Relaxed surfaces of NiBe2O3 (P42/mmc)

Miller indices refer to the conventional cell with roughly a = 2.7 Å, c = 12.4 Å. A slab's termination, or an adsorbate's site, needn't be the most stable one. Unless it was free, the lattice is the bulk crystal's, which may come from another functional.

A (116) slab (32 Be, 16 Ni and 48 O atoms), relaxed in r2SCAN:
96
Lattice="3.8714 0 0 0 17.0051 0 0 0 24.2002" pbc="T T F"
O 3.771 8.181 7.018
O 2.036 16.684 7.018
Ni 2.97 1.239 7.24
O 3.804 5.46 7.225
Ni 2.837 9.742 7.24
O 2.003 13.963 7.225
O 3.865 2.804 7.306
O 1.942 11.307 7.306
Be 3.091 4.122 7.449
Be 3.126 6.828 7.36
Be 2.716 12.625 7.449
Be 2.681 15.331 7.36
O 1.901 6.822 8.383
O 0.035 15.324 8.383
Be 0.979 5.482 8.456
Ni 0.955 8.429 8.525
Be 0.957 13.984 8.456
Ni 0.981 16.931 8.525
Be 0.954 2.798 8.586
O 1.93 4.144 8.56
Be 0.982 11.301 8.586
O 0.006 12.646 8.56
O 1.927 1.504 8.744
O 0.008 10.006 8.744
O 3.87 5.494 9.829
O 1.937 13.997 9.829
Be 2.902 4.173 9.937
Be 2.905 12.676 9.937
O 3.869 2.836 9.992
Ni 2.892 7.086 9.974
O 1.938 11.339 9.992
Ni 2.915 15.588 9.974
O 0.001 0.175 10.127
Be 2.907 1.497 10.056
O 1.935 8.678 10.127
Be 2.9 9.999 10.056
O 1.929 4.175 11.239
O 0.007 12.677 11.239
Be 0.965 2.856 11.326
Be 0.97 11.358 11.326
O 1.936 1.515 11.4
Ni 0.965 5.767 11.392
O 0 10.018 11.4
Ni 0.971 14.27 11.392
Be 0.967 0.173 11.451
O 3.868 7.359 11.541
Be 0.969 8.676 11.451
O 1.939 15.861 11.541
Be 2.902 1.538 12.749
O 0.003 2.855 12.659
Be 2.905 10.04 12.749
O 1.932 11.357 12.659
O 0 0.196 12.8
Ni 2.906 4.446 12.808
O 1.936 8.698 12.8
Ni 2.901 12.949 12.808
Be 2.906 7.358 12.874
Be 2.901 15.86 12.874
O 1.943 6.039 12.961
O 3.864 14.541 12.961
Be 0.971 0.215 14.144
O 1.936 1.536 14.073
Be 0.964 8.717 14.144
O 3.871 10.039 14.073
Ni 0.98 3.128 14.226
O 0.002 7.378 14.208
Ni 0.956 11.631 14.226
O 1.934 15.88 14.208
Be 0.97 6.041 14.263
Be 0.966 14.543 14.263
O 0.001 4.719 14.371
O 1.934 13.222 14.371
O 3.863 0.207 15.457
O 1.944 8.71 15.457
O 1.941 6.07 15.64
Be 2.918 7.415 15.614
O 3.866 14.572 15.64
Be 2.889 15.918 15.614
Ni 2.916 1.785 15.675
Be 2.893 4.732 15.745
Ni 2.891 10.287 15.675
Be 2.914 13.234 15.745
O 1.97 3.392 15.817
O 3.837 11.895 15.817
Be 0.746 3.385 16.84
Be 0.78 6.092 16.751
Be 1.19 11.888 16.84
Be 1.155 14.594 16.751
O 0.006 7.41 16.894
O 1.929 15.912 16.894
Ni 1.034 0.472 16.96
O 0.067 4.754 16.975
Ni 0.902 8.975 16.96
O 1.869 13.256 16.975
O 0.101 2.032 17.182
O 1.835 10.535 17.182

A (101) slab (16 Be, 8 Ni and 24 O atoms), relaxed in r2SCAN:
48
Lattice="2.7375 0 0 0 12.7193 0 0 0 24.126" pbc="T T F"
O 0 7.362 6.978
Be 0 1.994 7.436
O 1.369 2.697 7.413
Be 1.369 7.93 7.406
O 0 10.902 7.852
Ni 0 5.85 8.022
Ni 1.369 12.089 8.063
O 0 0.648 8.28
O 1.369 8.793 8.763
Be 1.369 3.411 8.871
Be 0 9.73 8.895
O 0 4.284 9.077
O 0 6.746 9.724
Be 0 1.237 9.818
Be 1.369 7.623 9.923
O 1.369 2.164 10.037
O 0 10.284 10.495
Ni 0 5.194 10.72
Ni 1.369 11.527 10.714
O 0 0.054 10.96
O 1.369 8.222 11.45
Be 1.369 2.77 11.556
Be 0 9.129 11.64
O 0 3.655 11.772
O 0 6.118 12.354
Be 0 0.645 12.486
Be 1.369 7.004 12.57
O 1.369 1.552 12.676
O 0 9.719 13.166
Ni 0 4.579 13.406
Ni 1.369 10.966 13.412
O 0 12.209 13.631
O 1.369 7.61 14.089
Be 1.369 2.15 14.203
Be 0 8.537 14.308
O 0 3.028 14.402
O 0 5.49 15.049
Be 0 0.044 15.231
Be 1.369 6.363 15.255
O 1.369 0.98 15.363
O 0 9.126 15.846
Ni 0 3.924 16.104
Ni 1.369 10.404 16.063
O 0 11.59 16.274
Be 1.369 1.844 16.72
O 1.369 7.076 16.713
Be 0 7.78 16.69
O 0 2.411 17.148

A (201) slab (32 Be, 16 Ni and 48 O atoms), relaxed in r2SCAN with the first 38 atoms held:
96
Lattice="2.7375 0 0 0 24.9928 0 0 0 25.1673" pbc="T T F"
O 1.369 8.81 10.494
Be 0 9.74 10.596
O 0 23.129 10.695
Ni 1.369 24.393 10.834
O 0 0.664 10.973
Be 0 14.054 11.072
O 1.369 14.983 11.174
Be 1.369 3.416 11.276
O 0 4.31 11.375
Ni 0 18.07 11.514
O 0 6.837 11.653
Be 1.369 7.731 11.752
O 1.369 21.157 11.854
Be 0 22.086 11.957
O 0 10.483 12.055
Ni 1.369 11.747 12.194
O 0 13.011 12.334
Be 0 1.407 12.432
O 1.369 2.337 12.534
Be 1.369 15.763 12.637
O 0 16.656 12.735
Ni 0 5.424 12.875
O 0 19.184 13.014
Be 1.369 20.077 13.112
O 1.369 8.51 13.215
Be 0 9.44 13.317
O 0 22.83 13.416
Ni 1.369 24.093 13.555
O 0 0.364 13.694
Be 0 13.754 13.793
O 1.369 14.684 13.895
Be 1.369 3.117 13.997
O 0 4.01 14.096
Ni 0 17.77 14.235
O 0 6.538 14.374
Be 1.369 7.431 14.473
O 1.369 20.857 14.575
Be 0 21.786 14.678
O 1.369 2.852 7.14
Be 0 2.157 7.25
Ni 0 5.993 7.428
O 0 19.804 7.532
O 1.369 9.169 7.818
Be 1.369 20.417 7.895
O 0 23.433 8.006
Be 0 9.795 8.066
Ni 1.369 24.632 8.13
O 0 0.929 8.247
Be 1.369 3.696 8.537
O 1.369 15.235 8.496
Be 0 14.569 8.595
O 0 4.563 8.658
Ni 0 18.417 8.74
O 0 7.166 8.924
Be 1.369 8.015 9.002
O 1.369 21.431 9.144
Be 0 22.385 9.173
O 0 10.809 9.307
Ni 1.369 12.054 9.44
O 0 13.299 9.576
Be 0 1.689 9.711
O 1.369 2.62 9.83
Be 1.369 16.113 9.887
O 0 16.978 9.98
Ni 0 5.72 10.128
O 0 19.493 10.336
Be 1.369 20.389 10.42
O 0 10.204 14.749
Ni 1.369 11.46 14.915
O 0 12.726 15.044
Be 0 1.099 15.212
O 1.369 2.033 15.233
Be 1.369 15.445 15.337
O 0 16.348 15.419
Ni 0 5.12 15.663
O 0 18.859 15.762
O 1.369 8.234 15.908
Be 1.369 19.748 15.869
Be 0 9.16 16.087
O 0 22.542 16.148
Ni 1.369 23.832 16.254
O 0 0.036 16.37
Be 1.369 3.051 16.48
Be 0 13.448 16.58
O 1.369 14.408 16.613
O 0 3.652 16.799
Be 1.369 6.973 16.907
Ni 0 17.429 16.997
O 0 6.312 17.085
Be 0 21.305 17.143
O 1.369 20.608 17.244
O 0 9.966 17.44
Ni 1.369 11.166 17.603
O 0 12.374 17.725
Be 1.369 15.425 17.858
O 0 16.049 18.207

A (100) slab (16 Be, 8 Ni and 24 O atoms), relaxed in r2SCAN with the first 24 atoms held:
48
Lattice="2.7375 0 0 0 12.4212 0 0 0 23.5612" pbc="T T F"
Ni 1.369 0 9.727
O 0 1.271 9.727
Be 1.369 4.04 9.727
O 0 4.939 9.727
O 0 7.482 9.727
Be 1.369 8.381 9.727
O 0 11.15 9.727
Be 0 2.17 11.096
O 1.369 3.105 11.096
Ni 0 6.211 11.096
O 1.369 9.316 11.096
Be 0 10.251 11.096
Ni 1.369 0 12.465
O 0 1.271 12.465
Be 1.369 4.04 12.465
O 0 4.939 12.465
O 0 7.482 12.465
Be 1.369 8.381 12.465
O 0 11.15 12.465
Be 0 2.17 13.834
O 1.369 3.105 13.834
Ni 0 6.211 13.834
O 1.369 9.316 13.834
Be 0 10.251 13.834
Ni 1.369 0 7.012
O 0 1.21 7.037
O 0 4.878 7.003
O 0 7.544 7.003
O 0 11.212 7.037
Be 1.369 4.241 7.25
Be 1.369 8.18 7.25
Be 0 2.16 8.296
Ni 0 6.211 8.29
Be 0 10.262 8.296
O 1.369 3.097 8.378
O 1.369 9.324 8.378
Ni 1.369 0 15.236
O 0 1.252 15.234
Be 1.369 4.058 15.219
O 0 4.905 15.192
O 0 7.516 15.192
Be 1.369 8.363 15.219
O 0 11.169 15.234
Be 0 2.399 16.352
Be 0 10.022 16.352
O 1.369 3.048 16.532
O 1.369 9.373 16.532
Ni 0 6.211 16.569
